Relaxed structures from a DFT study of Ru(PhEt) adsorbed on Ru(10-11)

They can include metastable forms and reference structures, such as a clean host or a free molecule. Learned potentials proposed many of the starting structures, and made any amorphous part.

A slab (C8H10Ru57), relaxed in rev-vdW-DF2 with the first 28 atoms held:
75
Lattice="9.7555 0 0 -4.8777 9.4871 0 0 0 25" pbc="T T F"
Ru 3.493 0 6
Ru 8.371 1.355 6
Ru 3.493 2.711 6
Ru -1.385 4.066 6
Ru 3.493 5.421 6
Ru -1.385 6.777 6
Ru 3.493 8.132 6
Ru 0.866 0 6.343
Ru 5.743 1.355 6.343
Ru 0.866 2.711 6.343
Ru 5.744 4.066 6.343
Ru 0.866 5.421 6.343
Ru 5.744 6.777 6.343
Ru 0.866 8.132 6.343
Ru 7.241 0 8.058
Ru 2.363 1.355 8.058
Ru 7.241 2.711 8.058
Ru 2.363 4.066 8.058
Ru -2.515 5.421 8.058
Ru 2.363 6.777 8.058
Ru -2.515 8.132 8.058
Ru 4.614 0 8.401
Ru -0.264 1.355 8.401
Ru 4.614 2.711 8.401
Ru -0.264 4.066 8.401
Ru 4.614 5.421 8.401
Ru -0.264 6.777 8.401
Ru 4.614 8.132 8.401
Ru 1.238 0 10.124
Ru 6.105 1.366 10.148
Ru 6.104 4.07 10.146
Ru 1.233 5.435 10.124
Ru 1.229 2.717 10.164
Ru 6.093 6.781 10.15
Ru 1.217 8.143 10.151
Ru 8.359 0.016 10.493
Ru 3.476 1.356 10.481
Ru -1.397 2.715 10.509
Ru 3.475 4.077 10.48
Ru -1.4 5.412 10.497
Ru 3.474 6.791 10.483
Ru -1.403 8.128 10.486
Ru 5.001 0.001 12.143
Ru 5.025 2.713 12.136
Ru 4.995 5.429 12.146
Ru 0.126 6.785 12.146
Ru 5.005 8.136 12.145
Ru 0.134 1.38 12.194
Ru 0.137 4.055 12.2
Ru 2.328 0.009 12.419
Ru 2.392 2.724 12.437
Ru 2.324 5.429 12.419
Ru -2.548 6.787 12.422
Ru 2.335 8.127 12.426
Ru 7.229 1.287 12.476
Ru 7.225 4.141 12.471
Ru -1.142 2.715 14.069
H 2.293 2.714 14.818
H 1.914 0.199 14.953
H 3.432 0.715 15.715
C 1.89 2.233 15.744
H 0.629 4.639 15.68
H 9.539 0.381 15.814
C 2.338 0.78 15.796
C 0.401 2.477 15.789
C -0.083 3.817 15.78
C -1.47 4.096 15.828
H -1.82 5.127 15.767
H 7.101 0.862 15.95
C -0.553 1.417 15.856
C 7.813 1.689 15.933
C 7.345 3.028 15.906
H 6.276 3.238 15.904
H 2.354 2.801 16.57
H 2.029 0.286 16.731

A slab (C8H10Ru57), relaxed in rev-vdW-DF2 with the first 28 atoms held:
75
Lattice="9.7555 0 0 -4.8777 9.4871 0 0 0 25" pbc="T T F"
Ru 3.493 0 6
Ru 8.371 1.355 6
Ru 3.493 2.711 6
Ru -1.385 4.066 6
Ru 3.493 5.421 6
Ru -1.385 6.777 6
Ru 3.493 8.132 6
Ru 0.866 0 6.343
Ru 5.743 1.355 6.343
Ru 0.866 2.711 6.343
Ru 5.744 4.066 6.343
Ru 0.866 5.421 6.343
Ru 5.744 6.777 6.343
Ru 0.866 8.132 6.343
Ru 7.241 0 8.058
Ru 2.363 1.355 8.058
Ru 7.241 2.711 8.058
Ru 2.363 4.066 8.058
Ru -2.515 5.421 8.058
Ru 2.363 6.777 8.058
Ru -2.515 8.132 8.058
Ru 4.614 0 8.401
Ru -0.264 1.355 8.401
Ru 4.614 2.711 8.401
Ru -0.264 4.066 8.401
Ru 4.614 5.421 8.401
Ru -0.264 6.777 8.401
Ru 4.614 8.132 8.401
Ru 1.227 0.011 10.148
Ru 1.226 2.715 10.147
Ru 6.111 4.08 10.122
Ru 1.236 8.132 10.123
Ru 6.108 1.362 10.166
Ru 1.216 5.426 10.151
Ru 6.096 6.789 10.15
Ru 8.352 0.001 10.482
Ru 3.482 1.36 10.509
Ru 8.353 2.722 10.481
Ru 3.478 4.058 10.496
Ru -1.403 5.436 10.483
Ru 3.474 6.774 10.485
Ru -1.397 8.149 10.494
Ru 0.149 1.359 12.136
Ru 0.118 4.074 12.147
Ru 5.004 5.429 12.144
Ru 0.128 6.781 12.146
Ru 5 8.133 12.145
Ru 5.013 0.021 12.194
Ru 5.013 2.703 12.196
Ru 7.271 1.36 12.443
Ru 7.201 4.075 12.415
Ru 2.332 5.434 12.424
Ru -2.543 6.773 12.425
Ru 2.326 8.137 12.416
Ru 2.348 2.787 12.474
Ru -2.527 9.421 12.474
Ru 3.747 1.36 14.069
H 7.196 0.895 14.829
H 7.076 2.618 15.261
C 6.827 1.603 15.609
C 5.335 1.466 15.719
H 4.951 3.612 15.745
H 0.467 8.774 15.654
C 4.724 0.178 15.766
C 4.499 2.621 15.818
H -2.015 8.542 15.835
C 3.318 0.045 15.864
C 2.495 1.206 15.932
C 3.093 2.495 15.931
H 1.41 1.104 15.955
H 2.467 3.387 15.952
H 8.641 1.411 16.792
C 7.555 1.299 16.924
H 7.356 0.271 17.261
H 7.234 1.987 17.72

A slab (C8H10Ru57), relaxed in rev-vdW-DF2 with the first 28 atoms held:
75
Lattice="9.7555 0 0 -4.8777 9.4871 0 0 0 25" pbc="T T F"
Ru 3.493 0 6
Ru 8.371 1.355 6
Ru 3.493 2.711 6
Ru -1.385 4.066 6
Ru 3.493 5.421 6
Ru -1.385 6.777 6
Ru 3.493 8.132 6
Ru 0.866 0 6.343
Ru 5.743 1.355 6.343
Ru 0.866 2.711 6.343
Ru 5.744 4.066 6.343
Ru 0.866 5.421 6.343
Ru 5.744 6.777 6.343
Ru 0.866 8.132 6.343
Ru 7.241 0 8.058
Ru 2.363 1.355 8.058
Ru 7.241 2.711 8.058
Ru 2.363 4.066 8.058
Ru -2.515 5.421 8.058
Ru 2.363 6.777 8.058
Ru -2.515 8.132 8.058
Ru 4.614 0 8.401
Ru -0.264 1.355 8.401
Ru 4.614 2.711 8.401
Ru -0.264 4.066 8.401
Ru 4.614 5.421 8.401
Ru -0.264 6.777 8.401
Ru 4.614 8.132 8.401
Ru 1.226 0.005 10.146
Ru 6.112 1.37 10.124
Ru 1.237 5.421 10.124
Ru 6.104 6.787 10.147
Ru 1.216 2.716 10.151
Ru 6.096 4.078 10.151
Ru 1.228 8.138 10.167
Ru 8.352 0.01 10.48
Ru 3.479 1.348 10.495
Ru 8.352 2.726 10.483
Ru 3.475 4.062 10.485
Ru -1.397 5.438 10.493
Ru 3.475 6.779 10.481
Ru -1.399 8.136 10.507
Ru 0.117 1.365 12.145
Ru 5.005 2.718 12.143
Ru 0.129 4.072 12.146
Ru 4.998 5.422 12.144
Ru 5.024 8.135 12.137
Ru 0.136 6.795 12.194
Ru 0.134 9.479 12.197
Ru 7.202 1.357 12.421
Ru 2.332 2.725 12.424
Ru 7.213 4.061 12.426
Ru 2.328 5.433 12.419
Ru 2.387 8.14 12.438
Ru 2.347 0.078 12.469
Ru -2.527 6.711 12.473
Ru -1.141 8.135 14.067
H 5.338 7.498 15.381
H -4.298 9.257 15.43
H 1.453 7.957 15.64
H 5.233 0.727 15.732
H 0.048 5.877 15.734
C -0.424 6.857 15.814
C 0.371 8.034 15.755
C -0.25 9.311 15.814
H 2.739 0.902 15.852
H -2.445 6.054 15.873
C -1.834 6.959 15.885
C -2.479 8.234 15.885
C -3.978 8.337 15.948
C -1.661 9.408 15.872
C 5.259 8.33 17.391
H 4.161 8.398 17.406
H 5.549 7.406 17.913
H -4.095 9.18 17.963

A slab (C8H10Ru57), relaxed in rev-vdW-DF2 with the first 28 atoms held:
75
Lattice="9.7555 0 0 -4.8777 9.4871 0 0 0 25" pbc="T T F"
Ru 3.493 0 6
Ru 8.371 1.355 6
Ru 3.493 2.711 6
Ru -1.385 4.066 6
Ru 3.493 5.421 6
Ru -1.385 6.777 6
Ru 3.493 8.132 6
Ru 0.866 0 6.343
Ru 5.743 1.355 6.343
Ru 0.866 2.711 6.343
Ru 5.744 4.066 6.343
Ru 0.866 5.421 6.343
Ru 5.744 6.777 6.343
Ru 0.866 8.132 6.343
Ru 7.241 0 8.058
Ru 2.363 1.355 8.058
Ru 7.241 2.711 8.058
Ru 2.363 4.066 8.058
Ru -2.515 5.421 8.058
Ru 2.363 6.777 8.058
Ru -2.515 8.132 8.058
Ru 4.614 0 8.401
Ru -0.264 1.355 8.401
Ru 4.614 2.711 8.401
Ru -0.264 4.066 8.401
Ru 4.614 5.421 8.401
Ru -0.264 6.777 8.401
Ru 4.614 8.132 8.401
Ru 1.236 0 10.124
Ru 6.104 1.366 10.147
Ru 6.103 4.071 10.144
Ru 1.236 5.436 10.123
Ru 1.228 2.718 10.166
Ru 6.096 6.782 10.153
Ru 1.219 8.144 10.151
Ru 8.359 0.018 10.495
Ru 3.474 1.357 10.482
Ru 8.356 2.716 10.507
Ru 3.475 4.076 10.479
Ru -1.399 5.412 10.495
Ru 3.476 6.793 10.484
Ru -1.403 8.13 10.485
Ru 4.999 0 12.145
Ru 5.023 2.715 12.137
Ru 4.994 5.429 12.144
Ru 0.132 6.784 12.139
Ru 5.007 8.139 12.146
Ru 0.134 1.376 12.195
Ru 0.134 4.061 12.198
Ru 2.326 0.015 12.417
Ru 2.387 2.719 12.437
Ru 2.326 5.423 12.421
Ru -2.542 6.789 12.428
Ru 2.337 8.128 12.427
Ru 7.227 1.29 12.473
Ru 7.223 4.132 12.468
Ru -1.126 2.72 14.069
H -1.879 6.422 14.825
H 6.024 4.763 15.431
H 1.467 3.1 15.586
H 0.589 0.748 15.668
C 0.401 2.919 15.726
H 7.866 0.36 15.815
C -0.094 1.591 15.779
C -0.493 4.026 15.827
H -0.091 5.036 15.756
C -2.331 6.358 15.836
C 8.265 1.374 15.855
H 6.297 2.309 15.938
C 7.375 2.484 15.921
H -3.141 7.1 15.882
C -1.893 3.825 15.956
C 6.878 4.962 16.103
H -1.556 6.654 16.559
H 6.473 4.913 17.131

A slab (C8H10Ru57), relaxed in rev-vdW-DF2 with the first 28 atoms held:
75
Lattice="9.7555 0 0 -4.8777 9.4871 0 0 0 25" pbc="T T F"
Ru 3.493 0 6
Ru 8.371 1.355 6
Ru 3.493 2.711 6
Ru -1.385 4.066 6
Ru 3.493 5.421 6
Ru -1.385 6.777 6
Ru 3.493 8.132 6
Ru 0.866 0 6.343
Ru 5.743 1.355 6.343
Ru 0.866 2.711 6.343
Ru 5.744 4.066 6.343
Ru 0.866 5.421 6.343
Ru 5.744 6.777 6.343
Ru 0.866 8.132 6.343
Ru 7.241 0 8.058
Ru 2.363 1.355 8.058
Ru 7.241 2.711 8.058
Ru 2.363 4.066 8.058
Ru -2.515 5.421 8.058
Ru 2.363 6.777 8.058
Ru -2.515 8.132 8.058
Ru 4.614 0 8.401
Ru -0.264 1.355 8.401
Ru 4.614 2.711 8.401
Ru -0.264 4.066 8.401
Ru 4.614 5.421 8.401
Ru -0.264 6.777 8.401
Ru 4.614 8.132 8.401
Ru 6.116 1.355 10.148
Ru 6.099 4.065 10.144
Ru 6.114 6.776 10.122
Ru 1.222 8.139 10.147
Ru 1.227 0.007 10.167
Ru 1.233 2.715 10.155
Ru 1.215 5.431 10.154
Ru 8.372 0.008 10.516
Ru 3.471 1.358 10.475
Ru -1.383 2.7 10.497
Ru 3.478 4.085 10.469
Ru -1.401 5.419 10.48
Ru 3.478 6.786 10.473
Ru -1.413 8.134 10.482
Ru 5.011 -0.001 12.139
Ru 5.01 2.707 12.129
Ru 0.12 4.095 12.138
Ru 5.003 5.426 12.129
Ru 0.101 6.779 12.146
Ru 5.027 8.095 12.197
Ru 0.098 1.431 12.29
Ru 2.403 2.748 12.441
Ru 7.197 4.077 12.414
Ru 2.34 5.428 12.419
Ru -2.549 6.757 12.418
Ru 7.201 1.428 12.466
Ru 2.319 8.056 12.471
Ru -2.49 9.47 12.511
Ru 3.739 9.319 13.967
C 1.602 1.746 14.305
C 0.24 2.223 14.445
H 0.115 3.32 14.433
H 2.437 2.503 14.465
C 1.901 0.363 14.624
H 2.918 0.134 14.981
H 7.433 2.917 15.153
C -4.07 9.087 15.245
C -0.715 1.516 15.316
H -3.843 8.063 15.551
C 9.466 0.264 15.873
C 7.929 2.32 15.944
H 7.159 1.64 16.343
H -0.579 3.969 16.655
H 4.042 9.29 16.701
C -1.317 3.253 17.05
H 7.61 3.831 17.483
H -0.835 2.683 17.859
